Relaxed crystal structures

Mg2Ir3Ge (P63/mmc), relaxed in r2SCAN:
{"group": "P6_3/mmc", "cell": {"a": 5.387, "c": 7.601}, "sites": [["Mg", "4f", "1/3", "2/3", 0.0686], ["Ge", "2a", 0, 0, 0], ["Ir", "6h", 0.8263, 0.6526, 0.25]]}

Mg2Ir3Si (P63/mmc), relaxed in PBEsol:
{"group": "P6_3/mmc", "cell": {"a": 5.344, "c": 7.402}, "sites": [["Mg", "4f", "1/3", "2/3", 0.0681], ["Si", "2a", 0, 0, 0], ["Ir", "6h", 0.8288, 0.6576, 0.25]]}

Mg2Ir3Al (P63/mmc), relaxed in r2SCAN:
{"group": "P6_3/mmc", "cell": {"a": 5.357, "c": 7.676}, "sites": [["Mg", "4f", "1/3", "2/3", 0.0679], ["Al", "2a", 0, 0, 0], ["Ir", "6h", 0.8268, 0.6536, 0.25]]}

Mg2Rh3Ge (P63/mmc), relaxed in r2SCAN:
{"group": "P6_3/mmc", "cell": {"a": 5.39, "c": 7.48}, "sites": [["Mg", "4f", "1/3", "2/3", 0.0657], ["Ge", "2a", 0, 0, 0], ["Rh", "6h", 0.8279, 0.6558, 0.25]]}

Mg2Ir3Zn (P63/mmc), relaxed in r2SCAN:
{"group": "P6_3/mmc", "cell": {"a": 5.274, "c": 7.965}, "sites": [["Mg", "4f", "1/3", "2/3", 0.0684], ["Zn", "2a", 0, 0, 0], ["Ir", "6h", 0.8281, 0.6562, 0.25]]}

Mg2Ir3Zn (P63/mmc), relaxed in PBEsol:
{"group": "P6_3/mmc", "cell": {"a": 5.259, "c": 7.928}, "sites": [["Mg", "4f", "1/3", "2/3", 0.068], ["Zn", "2a", 0, 0, 0], ["Ir", "6h", 0.828, 0.656, 0.25]]}

Mg2Ir3As (P63/mmc), relaxed in r2SCAN:
{"group": "P6_3/mmc", "cell": {"a": 5.395, "c": 7.567}, "sites": [["Mg", "4f", "1/3", "2/3", 0.0682], ["As", "2a", 0, 0, 0], ["Ir", "6h", 0.8271, 0.6542, 0.25]]}

Mg2Ir3Sn (P63/mmc), relaxed in r2SCAN:
{"group": "P6_3/mmc", "cell": {"a": 5.482, "c": 8.027}, "sites": [["Mg", "4f", "1/3", "2/3", 0.0716], ["Sn", "2a", 0, 0, 0], ["Ir", "6h", 0.821, 0.642, 0.25]]}

Mg2Ir3Ge (P-3m1), relaxed in r2SCAN:
{"group": "P-3m1", "cell": {"a": 4.316, "c": 5.274}, "sites": [["Ge", "1a", 0, 0, 0], ["Ir", "1b", 0, 0, 0.5], ["Ir", "2d", "1/3", "2/3", 0.1534], ["Mg", "2d", "1/3", "2/3", 0.6546]]}

Mg2Ir3Ge (Cmmm), relaxed in r2SCAN:
{"group": "Cmmm", "cell": {"a": 12.946, "b": 4.36, "c": 3.047}, "sites": [["Ge", "2a", 0, 0, 0], ["Mg", "4g", 0.3284, 0, 0], ["Ir", "2c", 0.5, 0, 0.5], ["Ir", "4h", 0.1561, 0, 0.5]]}

Mg2Ir3Ge (P4/mmm), relaxed in r2SCAN:
{"group": "P4/mmm", "cell": {"a": 3.055, "c": 9.278}, "sites": [["Ge", "1a", 0, 0, 0], ["Mg", "2g", 0, 0, 0.3375], ["Ir", "1d", 0.5, 0.5, 0.5], ["Ir", "2h", 0.5, 0.5, 0.1543]]}
